Relaxed crystal structures

CaBe2Sb2 (P-3m1), relaxed in r2SCAN:
{"group": "P-3m1", "cell": {"a": 4.188, "c": 7.299}, "sites": [["Ca", "1a", 0, 0, 0], ["Be", "2d", "1/3", "2/3", 0.3707], ["Sb", "2d", "1/3", "2/3", 0.722]]}

Ca2BeAs2 (Ibam), relaxed in r2SCAN:
{"group": "Ibam", "cell": {"a": 6.14, "b": 11.997, "c": 5.918}, "sites": [["Ca", "8j", 0.1978, 0.3611, 0], ["Be", "4a", 0, 0, 0.25], ["As", "8j", 0.2059, 0.1107, 0]]}

CaAl2Si2 (P-3m1), relaxed in r2SCAN:
{"group": "P-3m1", "cell": {"a": 4.139, "c": 7.102}, "sites": [["Ca", "1a", 0, 0, 0], ["Al", "2d", "1/3", "2/3", 0.3712], ["Si", "2d", "1/3", "2/3", 0.7346]]}

CaMg2As2 (P-3m1), relaxed in r2SCAN:
{"group": "P-3m1", "cell": {"a": 4.347, "c": 7.117}, "sites": [["Ca", "1a", 0, 0, 0], ["Mg", "2d", "1/3", "2/3", 0.3662], ["As", "2d", "1/3", "2/3", 0.7493]]}

CaBeZnAs2 (P3m1), relaxed in r2SCAN:
{"group": "P3m1", "cell": {"a": 4.029, "c": 6.891}, "sites": [["Ca", "1a", 0, 0, 0], ["Be", "1b", "1/3", "2/3", 0.3727], ["Zn", "1c", "2/3", "1/3", 0.626], ["As", "1b", "1/3", "2/3", 0.7291], ["As", "1c", "2/3", "1/3", 0.2668]]}
